Relaxed structures: amorphous Ni79Hf21

A learned potential made each cell by melting and quenching, and DFT then relaxed it at 0 K.

A cell of the glass, with its volume free (21 Hf and 79 Ni atoms), relaxed in r2SCAN:
100
Lattice="10.7796 0 0 0 10.7796 0 0 0 10.7796" pbc="T T T"
Ni 7.275 7.689 0.123
Hf 9.942 8.197 0.153
Ni 8.078 10.017 0.202
Ni 6.712 1.158 0.414
Ni 2.941 2.588 0.444
Ni 4.927 6.878 0.361
Ni 2.354 7.272 0.365
Hf 9.387 1.413 0.525
Ni 7.741 3.473 0.506
Hf 4.167 0.352 1.178
Ni 5.91 9.248 1.198
Ni 0.514 6.196 1.251
Ni 5.15 2.73 1.356
Ni 6.179 4.943 1.434
Ni 8.602 6.017 1.433
Hf 3.375 5.123 1.688
Ni 1.381 1.171 1.792
Ni 1.147 3.623 1.914
Hf 1.679 9.281 1.877
Ni 10.066 10.146 1.963
Ni 3.903 8.123 2.079
Ni 9.545 3.351 2.237
Ni 8.237 8.569 2.219
Ni 7.238 10.659 2.622
Hf 6.302 7.077 2.68
Hf 7.211 2.479 2.768
Ni 3.151 2.579 2.796
Ni 10.423 7.871 2.775
Ni 1.876 6.858 3.132
Ni 9.382 1.082 3.334
Ni 5.186 1.206 3.413
Ni 5.06 4.088 3.431
Ni 7.754 4.831 3.389
Hf 10.509 5.265 3.476
Ni 5.113 9.648 3.493
Ni 2.906 0.32 3.575
Ni 4.156 6.339 3.744
Ni 8.643 7.059 4.135
Ni 0.65 10.344 4.107
Hf 0.774 2.271 4.237
Ni 2.466 4.476 4.235
Ni 2.805 8.804 4.154
Ni 9.221 9.639 4.246
Ni 8.862 2.96 4.679
Ni 7.124 8.73 4.73
Ni 6.522 5.953 5.043
Hf 7.108 0.504 5.216
Hf 3.97 2.383 5.202
Ni 6.496 3.472 5.284
Hf 0.16 7.804 5.349
Ni 2.601 6.682 5.447
Ni 8.906 5.172 5.539
Hf 4.886 8.038 5.519
Ni 4.494 4.922 5.585
Ni 4.332 10.59 5.66
Ni 1.952 0.594 5.845
Ni 0.714 5.043 5.791
Ni 9.671 0.986 5.863
Ni 2.345 9.098 6.413
Ni 1.862 2.977 6.511
Ni 8.68 9.56 6.636
Ni 10.119 3.307 6.667
Ni 0.195 9.979 6.737
Ni 7.874 2.451 6.892
Hf 7.826 7.16 6.881
Ni 2.82 4.955 7.094
Ni 6.258 9.483 7.151
Ni 5.682 1.112 7.309
Ni 5.523 6.098 7.407
Ni 1.415 6.867 7.428
Ni 10.045 5.72 7.51
Ni 3.358 1.323 7.58
Ni 3.713 7.703 7.625
Hf 5.159 3.58 7.731
Ni 7.861 4.597 7.767
Ni 10.167 8.033 7.99
Hf 0.64 1.367 8.068
Ni 4.111 9.986 8.185
Ni 0.795 4.183 8.402
Hf 7.863 0.534 8.471
Ni 9.356 2.794 8.893
Ni 2.837 3.152 8.94
Ni 7.915 8.755 8.892
Ni 5.652 7.855 9.002
Hf 1.708 9.021 8.976
Ni 9.95 10.128 8.969
Ni 6.917 2.748 9.286
Hf 3.394 5.966 9.253
Ni 8.887 6.535 9.347
Ni 0.599 6.519 9.555
Ni 4.781 1.647 9.672
Ni 5.946 10.144 9.706
Ni 2.636 0.567 9.818
Hf 6.716 5.51 9.77
Ni 4.713 4.06 10.317
Ni 0.769 2.421 10.38
Ni 3.874 8.98 10.43
Ni 1.755 4.642 10.579
Hf 9.947 4.563 10.583
Ni 0.586 10.674 10.711

A cell of the glass, with its volume free (21 Hf and 79 Ni atoms), relaxed in r2SCAN:
100
Lattice="10.7845 0 0 0 10.7845 0 0 0 10.7845" pbc="T T T"
Hf 5.281 3.963 0.007
Ni 4.924 6.45 0.081
Ni 0.177 8.196 0.117
Ni 5.819 10.349 0.241
Hf 2.873 7.777 0.312
Ni 1.623 10.158 0.319
Ni 8.983 0.882 0.431
Ni 2.592 3.195 0.355
Ni 7.196 5.881 0.502
Ni 0.67 1.611 0.562
Ni 1.003 6.048 0.74
Ni 6.633 1.854 0.817
Ni 8.513 7.949 0.946
Hf 3.701 1.14 1.036
Ni 9.505 2.999 1.001
Ni 9.43 5.357 1.072
Ni 0.724 3.971 1.706
Ni 3.258 5.066 1.7
Hf 6.132 8.138 1.779
Ni 7.357 3.908 1.936
Ni 3.781 9.597 1.912
Hf 10.154 9.945 1.913
Ni 7.628 10.251 1.855
Ni 5.614 5.514 2.273
Ni 10.241 7.258 2.306
Ni 1.601 8.505 2.293
Ni 1.721 0.227 2.414
Ni 4.902 3.069 2.382
Ni 5.617 0.544 2.5
Ni 8.121 1.688 2.663
Ni 10.527 1.672 2.828
Ni 7.904 6.27 2.813
Ni 3.887 7.23 2.844
Hf 2.22 2.782 3.215
Hf 9.479 4.124 3.436
Hf 1.564 6.124 3.358
Ni 8.385 8.557 3.56
Ni 3.641 0.63 3.781
Ni 5.143 9.239 3.86
Ni 4.228 4.782 3.99
Ni 0.062 8.761 4.138
Ni 7.003 0.176 4.228
Ni 6.813 4.613 4.287
Ni 5.979 6.966 4.275
Ni 1.044 0.342 4.53
Ni 9.724 6.541 4.471
Hf 2.683 9.083 4.645
Hf 5.451 2.356 4.77
Ni 8.07 2.399 4.871
Hf 9.402 0.157 4.961
Ni 0.207 2.49 5.121
Ni 0.554 4.879 5.28
Ni 3.249 6.507 5.268
Ni 2.556 3.881 5.352
Hf 6.98 8.972 5.703
Ni 4.908 10.657 5.748
Ni 0.809 7.15 5.763
Ni 9.365 4.065 6.006
Ni 9.416 8.415 5.97
Hf 2.603 1.477 6.139
Ni 5.379 5.628 6.113
Ni 4.589 8.211 6.199
Hf 8.013 6.11 6.317
Ni 0.83 9.577 6.426
Ni 6.905 0.935 6.604
Ni 7.079 3.684 6.611
Ni 4.448 3.647 6.703
Ni 9.033 2.016 7.035
Ni 0.277 0.857 7.211
Ni 2.396 7.881 7.157
Ni 0.657 3.251 7.372
Hf 2.449 5.339 7.43
Ni 3.274 10.06 7.45
Ni 8.746 10.42 7.408
Ni 4.675 1.406 7.508
Ni 10.603 5.621 7.477
Ni 6.118 7.261 7.669
Ni 10.602 8.031 7.915
Ni 8.171 8.303 8.08
Ni 9.042 4.07 8.344
Hf 5.75 9.784 8.388
Ni 5.912 3.243 8.502
Ni 4.758 5.428 8.535
Ni 7.088 5.398 8.746
Ni 3.406 3.216 8.787
Ni 4.025 7.686 8.824
Ni 1.733 9.118 8.978
Hf 2.057 1.139 9.148
Hf 7.589 1.482 9.159
Ni 10.179 1.966 9.219
Ni 1.239 6.737 9.185
Hf 10.228 10.146 9.425
Hf 9.215 6.588 9.617
Ni 4.972 1.433 9.736
Hf 0.514 4.136 9.827
Ni 6.639 7.744 9.907
Ni 3.744 10.003 9.932
Ni 2.937 5.32 10.064
Ni 7.937 9.687 10.202
Ni 7.901 3.763 10.328

A cell of the glass, with its volume free (21 Hf and 79 Ni atoms), relaxed in r2SCAN:
100
Lattice="10.781 0 0 0 10.781 0 0 0 10.781" pbc="T T T"
Ni 6.14 9.484 0.135
Ni 5.872 2.667 0.167
Ni 9.784 1.677 0.286
Ni 0.603 5.4 0.289
Ni 4.733 0.691 0.449
Ni 10.28 7.722 0.502
Ni 3.566 9.528 0.634
Hf 7.159 7.163 0.75
Ni 3.144 5.146 0.854
Ni 3.532 2.721 1.016
Ni 9.051 5.568 0.982
Hf 2.113 7.352 1.016
Ni 7.966 3.397 1.086
Ni 8.627 9.53 1.092
Hf 0.279 10.229 1.079
Hf 7.262 0.861 1.24
Hf 5.689 4.628 1.695
Ni 4.812 7.816 1.665
Ni 10.128 3.67 1.824
Ni 0.938 1.843 1.87
Ni 1.647 4.042 2.198
Ni 5.183 10.201 2.406
Hf 3.11 0.708 2.502
Ni 9.495 1.1 2.617
Ni 9.014 7.508 2.592
Ni 0.172 5.901 2.717
Ni 6.961 8.84 2.724
Ni 2.784 8.948 2.843
Ni 5.475 2.033 2.852
Ni 0.437 8.365 2.948
Ni 3.551 6.252 2.984
Ni 3.818 3.81 3.073
Ni 7.938 2.745 3.367
Ni 6.185 6.526 3.376
Hf 8.526 5.275 3.636
Ni 0.792 10.774 3.59
Ni 7.046 0.298 3.706
Hf 9.16 9.72 3.944
Hf 10.61 2.92 4.199
Ni 6.163 4.224 4.184
Ni 2.146 2.026 4.295
Ni 2.106 4.633 4.402
Hf 4.768 8.502 4.411
Ni 4.712 0.46 4.719
Hf 1.832 7.121 4.715
Ni 9.944 7.15 4.824
Ni 7.469 7.953 4.826
Ni 2.596 9.966 5.014
Ni 6.52 2.004 5.142
Ni 8.881 1.257 5.217
Ni 4.482 5.893 5.182
Ni 0.294 9.199 5.441
Hf 4.06 3.214 5.485
Ni 0.121 5.004 5.604
Ni 8.408 3.658 5.655
Ni 0.625 0.899 5.865
Ni 6.992 5.869 5.895
Hf 6.818 10.415 6.236
Ni 2.981 1.046 6.408
Ni 1.506 3.151 6.393
Ni 6.218 3.766 6.561
Ni 5.789 7.812 6.643
Ni 2.446 5.393 6.684
Ni 9.161 5.762 6.789
Ni 3.284 7.616 6.827
Ni 4.359 9.816 6.8
Ni 0.521 7.142 6.978
Hf 8.829 8.227 6.988
Ni 9.634 10.645 7.025
Ni 5.124 1.412 7.161
Ni 7.637 1.818 7.344
Hf 1.627 9.653 7.461
Hf 10.063 2.64 7.623
Hf 4.949 5.55 7.768
Ni 3.328 3.504 7.918
Ni 7.965 4.267 8.085
Ni 1.783 1.607 8.242
Ni 0.689 4.835 8.205
Ni 7.066 6.754 8.508
Ni 6.435 9.179 8.471
Ni 5.9 3.094 8.659
Ni 3.638 10.643 8.911
Ni 10.379 8.938 9
Ni 6.101 0.693 9.222
Ni 2.82 5.676 9.226
Ni 1.214 7.204 9.229
Hf 4.16 8.255 9.209
Hf 8.523 0.034 9.281
Ni 0.219 0.464 9.346
Hf 9.547 6.227 9.256
Ni 3.936 2.02 9.508
Ni 7.902 2.402 9.689
Ni 8.226 8.434 9.768
Ni 9.691 3.853 10.024
Ni 4.42 4.201 9.992
Ni 1.764 9.331 9.956
Hf 1.515 3.222 10.23
Ni 7.026 4.885 10.181
Ni 4.936 6.337 10.482
Ni 2.259 0.757 10.701

A cell of the glass, with its volume free (21 Hf and 79 Ni atoms), relaxed in r2SCAN:
100
Lattice="10.7719 0 0 0 10.7719 0 0 0 10.7719" pbc="T T T"
Ni 1.637 1.493 0.264
Ni 9.083 7.598 0.533
Ni 6.685 8.069 0.495
Ni 10.712 9.258 0.57
Hf 8.29 10.266 0.591
Ni 9.554 5.21 0.656
Ni 7.684 3.326 0.75
Hf 10.396 2.878 1.006
Ni 5.059 3.58 0.997
Ni 2.627 3.603 1.145
Hf 4.106 8.65 1.185
Ni 3.812 5.705 1.255
Ni 6.513 1.314 1.361
Ni 1.73 7.98 1.366
Hf 4.027 1.182 1.516
Hf 6.989 5.605 1.463
Hf 1.153 5.682 1.545
Ni 1.961 10.407 1.72
Ni 10.397 0.491 1.916
Ni 6.119 9.816 2.288
Ni 8.434 1.774 2.528
Ni 1.696 2.051 2.623
Ni 7.901 8.08 2.567
Ni 5.631 7.387 2.733
Ni 9.452 6.266 2.765
Ni 6.506 3.247 2.914
Hf 10.364 8.731 2.935
Ni 8.74 4.039 2.957
Ni 3.34 6.98 3.135
Ni 5.018 5.091 3.22
Ni 8.308 10.364 3.207
Ni 4.091 2.876 3.399
Ni 0.303 4.272 3.48
Ni 2.597 4.756 3.503
Ni 2.106 8.886 3.528
Ni 10.378 2.102 3.841
Ni 0.891 0.112 3.901
Ni 3.297 0.464 3.948
Ni 7.318 6.033 4.023
Ni 0.728 6.639 4.027
Ni 4.459 9.087 4.039
Hf 6.071 0.99 4.114
Ni 8.174 2.538 4.843
Ni 1.957 2.784 4.815
Hf 6.824 8.683 4.848
Ni 5.078 6.619 4.988
Ni 9.172 7.5 4.95
Hf 9.437 0.167 5.328
Ni 0.439 8.867 5.305
Hf 6.168 4.11 5.438
Hf 9.375 5.002 5.389
Hf 2.658 6.895 5.57
Ni 4.104 2.201 5.667
Ni 3.681 4.543 5.71
Ni 1.16 4.796 5.718
Ni 2.795 9.315 5.71
Ni 4.785 10.658 5.95
Hf 1.721 0.673 6.199
Ni 10.67 2.589 6.22
Ni 6.987 6.721 6.438
Ni 7.247 10.462 6.521
Ni 0.243 6.939 6.684
Ni 6.188 1.72 6.775
Ni 4.918 8.395 6.773
Ni 9.181 8.878 6.922
Hf 8.48 2.517 7.504
Hf 2.293 3.346 7.628
Ni 0.785 9.259 7.58
Ni 10.584 4.629 7.732
Ni 7.278 4.756 7.733
Ni 8.929 6.463 7.671
Ni 10.223 0.484 7.764
Ni 3.978 1.406 7.843
Ni 5.01 3.548 7.782
Hf 4.794 6.061 7.83
Ni 3.268 10.023 7.834
Ni 2.686 7.838 7.91
Ni 1.978 5.702 8.002
Ni 5.571 10.453 8.248
Hf 7.105 8.393 8.554
Ni 8.017 0.046 8.718
Ni 1.72 0.979 8.714
Ni 10.743 2.578 8.933
Ni 9.699 9.105 9.215
Ni 8.952 4.284 9.423
Hf 10.756 6.751 9.445
Ni 4.516 8.552 9.357
Hf 6.016 1.901 9.652
Ni 3.709 4.714 9.743
Ni 6.217 4.443 9.791
Ni 7.709 6.274 9.791
Ni 3.426 2.485 9.917
Hf 1.821 9.403 9.872
Ni 3.755 0.151 9.973
Ni 8.608 1.922 10.007
Ni 1.185 4.404 10.006
Ni 10.446 0.495 10.146
Ni 2.665 6.836 10.146
Ni 5.221 6.52 10.34
Ni 5.87 10.231 10.621

A cell of the glass, with its volume free (21 Hf and 79 Ni atoms), relaxed in r2SCAN:
100
Lattice="10.7776 0 0 0 10.7776 0 0 0 10.7776" pbc="T T T"
Ni 2.574 7.38 0.206
Ni 8.764 0.121 0.367
Ni 0.457 10.046 0.393
Ni 10.63 1.567 0.634
Ni 10.039 3.845 0.791
Ni 2.915 9.644 0.821
Ni 6.516 0.937 0.876
Ni 7.063 7.081 0.926
Ni 1.666 3.096 1.019
Ni 6.446 9.373 0.956
Ni 9.689 6.169 1.268
Hf 4.137 2.137 1.4
Ni 6.412 3.288 1.412
Ni 3.583 4.575 1.381
Hf 9.124 8.646 1.447
Ni 5.609 5.438 1.713
Hf 1.456 5.741 1.864
Ni 1.371 8.559 2.121
Ni 7.92 4.946 2.192
Hf 4.285 7.752 2.159
Ni 4.831 10.49 2.244
Hf 8.574 2.184 2.311
Ni 10.119 0.011 2.507
Hf 1.829 0.49 2.55
Ni 7.617 10.565 2.667
Ni 0.249 2.587 2.901
Ni 6.115 1.604 3.147
Ni 6.653 8.424 3.103
Ni 2.387 3.498 3.314
Ni 8.506 6.995 3.433
Ni 0.009 7.203 3.376
Ni 4.867 3.604 3.496
Ni 3.679 5.597 3.722
Hf 9.886 4.773 3.763
Ni 3.281 9.556 3.85
Ni 3.851 1.295 3.978
Hf 6.254 5.974 4.039
Ni 7.203 3.542 4.125
Ni 2.305 7.492 4.149
Ni 9.034 9.392 4.188
Ni 0.706 9.305 4.385
Ni 1.422 5.378 4.669
Ni 7.891 0.99 4.806
Ni 4.834 7.914 4.765
Hf 5.766 10.32 4.768
Hf 10.575 0.878 4.872
Ni 9.161 2.917 5.194
Ni 2.192 0.197 5.332
Ni 0.784 3.157 5.337
Ni 5.741 2.186 5.384
Ni 7.483 8.032 5.355
Hf 3.248 3.201 5.729
Ni 8.061 5.374 5.714
Hf 10.025 7.295 5.783
Ni 5.49 4.518 5.965
Hf 3.55 6.412 6.308
Ni 3.73 9.331 6.334
Ni 1.658 8.256 6.49
Ni 4.073 0.928 6.556
Ni 10.084 4.474 6.733
Ni 6.164 6.692 6.741
Hf 8.63 10.207 6.707
Ni 1.073 5.986 6.986
Ni 6.163 9.04 7.003
Ni 0.356 10.142 6.973
Ni 6.496 0.719 7.146
Ni 10.249 1.976 7.225
Hf 7.711 3.079 7.223
Ni 1.714 1.349 7.265
Ni 5.249 2.812 7.636
Ni 1.455 3.775 7.617
Ni 8.306 7.985 7.696
Ni 3.75 4.604 8.056
Ni 8.496 5.672 8.071
Ni 4.5 7.925 8.143
Ni 10.766 7.796 8.23
Ni 6.136 4.945 8.266
Ni 4.637 10.361 8.345
Ni 2.342 6.822 8.694
Ni 8.661 0.979 8.776
Hf 3.322 2.097 8.984
Ni 9.481 3.433 9.008
Hf 2.194 9.471 8.996
Ni 0.255 0.595 9.113
Ni 6.63 7.156 9.168
Ni 9.654 9.489 9.346
Ni 6.157 1.46 9.375
Hf 7.032 9.778 9.388
Hf 0.078 5.484 9.487
Ni 0.86 2.776 9.639
Ni 8.874 7.28 9.93
Ni 5.183 3.576 10.091
Ni 2.428 4.61 10.06
Hf 4.585 6.054 10.132
Hf 7.703 4.879 10.416
Ni 4.712 8.577 10.361
Ni 4.485 0.197 10.562
Ni 8.047 2.402 10.559
Ni 0.316 7.748 10.716
Ni 2.094 0.94 10.76

A cell of the glass, with its volume free (21 Hf and 79 Ni atoms), relaxed in r2SCAN:
100
Lattice="10.7886 0 0 0 10.7886 0 0 0 10.7886" pbc="T T T"
Ni 7.104 7.88 0.039
Hf 2.559 3.034 0.239
Ni 9.096 6.659 0.171
Hf 0.952 10.037 0.226
Ni 9.162 9.2 0.277
Ni 0.428 5.224 0.436
Ni 6.988 0.88 0.501
Hf 4.034 0.146 0.566
Ni 0.385 7.628 0.614
Ni 8.765 4.495 0.727
Ni 2.968 8.565 0.748
Ni 9.724 0.711 0.967
Ni 4.847 4.934 1.049
Ni 10.545 3.041 1.059
Hf 2.632 6.125 1.303
Ni 5.174 7.402 1.281
Ni 5.399 2.632 1.444
Ni 6.194 9.588 1.357
Ni 1.217 1.426 1.76
Hf 8.172 2.442 2.149
Ni 8.354 7.955 2.146
Hf 6.99 5.715 2.154
Ni 1.602 4.023 2.379
Ni 8.22 10.374 2.388
Ni 3.418 1.742 2.528
Ni 10.414 9.137 2.515
Hf 10.396 6.098 2.636
Ni 1.977 10.147 2.587
Ni 1.648 7.885 2.729
Ni 4.223 9.26 2.777
Hf 5.67 0.74 3.158
Ni 4.327 6.741 3.293
Ni 10.458 3.286 3.405
Hf 4.115 4.151 3.466
Hf 10.48 0.675 3.767
Ni 8.495 4.536 3.761
Hf 6.537 8.508 3.88
Ni 6.483 3.232 3.972
Ni 1.823 2.348 4.069
Ni 2.017 5.786 4.089
Ni 8.667 6.835 4.326
Ni 3.048 0.104 4.408
Ni 7.773 0.455 4.539
Ni 6.292 5.866 4.63
Ni 9.109 9.221 4.662
Ni 0.277 7.626 4.837
Hf 2.863 8.227 4.888
Ni 4.264 2.063 4.994
Ni 8.764 2.543 5.005
Ni 10.577 5.116 5.006
Ni 0.867 9.959 5.454
Ni 5.154 10.526 5.512
Ni 4.018 6.1 5.614
Ni 0.191 2.882 5.725
Ni 2.735 3.88 5.765
Ni 5.253 4.092 5.984
Ni 5.243 8.247 6.136
Ni 7.569 7.535 6.243
Ni 9.732 0.67 6.3
Hf 6.523 1.962 6.253
Hf 8.039 4.86 6.333
Hf 2.145 1.342 6.437
Ni 9.9 6.736 6.692
Ni 3.109 9.783 6.756
Hf 7.454 9.93 6.755
Hf 1.619 5.889 6.878
Ni 9.869 9.14 6.948
Ni 5.905 6.086 7.175
Ni 1.317 8.282 7.242
Ni 10.376 4.403 7.401
Ni 4.267 2.533 7.647
Ni 8.678 2.608 7.56
Ni 3.892 5.001 7.746
Ni 3.617 7.52 7.766
Ni 0.102 2.025 7.917
Ni 0.882 10.549 8.042
Ni 2.011 3.356 8.113
Ni 6.431 3.713 8.163
Hf 4.882 10.666 8.245
Ni 6.101 8.114 8.316
Hf 8.552 7.632 8.672
Ni 7.044 1.387 8.777
Hf 9.325 0.133 9.067
Ni 2.733 1.148 9.099
Ni 8.646 4.692 9.069
Ni 10.705 6.136 9.067
Ni 10.746 8.597 9.162
Ni 2.77 9.512 9.183
Ni 0.104 3.75 9.551
Ni 2.198 5.13 9.559
Ni 1.913 7.4 9.572
Ni 7.048 9.905 9.626
Ni 4.442 4.07 9.722
Hf 6.418 5.752 9.74
Ni 5.039 1.884 9.887
Ni 4.094 6.537 9.952
Ni 0.56 1.52 10.129
Ni 8.961 2.41 10.122
Ni 4.894 8.794 10.149
Ni 6.844 3.378 10.578
